Relaxed surfaces of Y4ZnSi3 (Pmm2)

Miller indices refer to the conventional cell with roughly a = 3.9 Å, b = 4.2 Å, c = 10.7 Å. A slab's termination, or an adsorbate's site, needn't be the most stable one. Unless it was free, the lattice is the bulk crystal's, which may come from another functional.

A (001) slab (3 Si, 4 Y and 1 Zn atoms, net moment 0.6 μB), relaxed in r2SCAN with the first 4 atoms held:
8
Lattice="3.929 0 0 0 4.2297 0 0 0 23.6937" pbc="T T F"
Si 0 2.115 9.931
Y 1.964 0 10.645
Y 0 2.115 12.956
Si 1.964 0 13.706
Y 0 0 7.75
Si 1.964 2.115 8.308
Zn 0 0 15.246
Y 1.964 2.115 15.941

A (001) slab (3 Si, 4 Y and 1 Zn atoms, net moment 0.6 μB), relaxed in r2SCAN with the first 4 atoms held:
8
Lattice="3.929 0 0 0 4.2297 0 0 0 23.7353" pbc="T T F"
Zn 0 0 9.936
Y 1.964 2.115 10.738
Y 0 0 13.091
Si 1.964 2.115 13.812
Y 0 2.115 7.756
Si 1.964 0 8.376
Si 0 2.115 15.426
Y 1.964 0 15.983
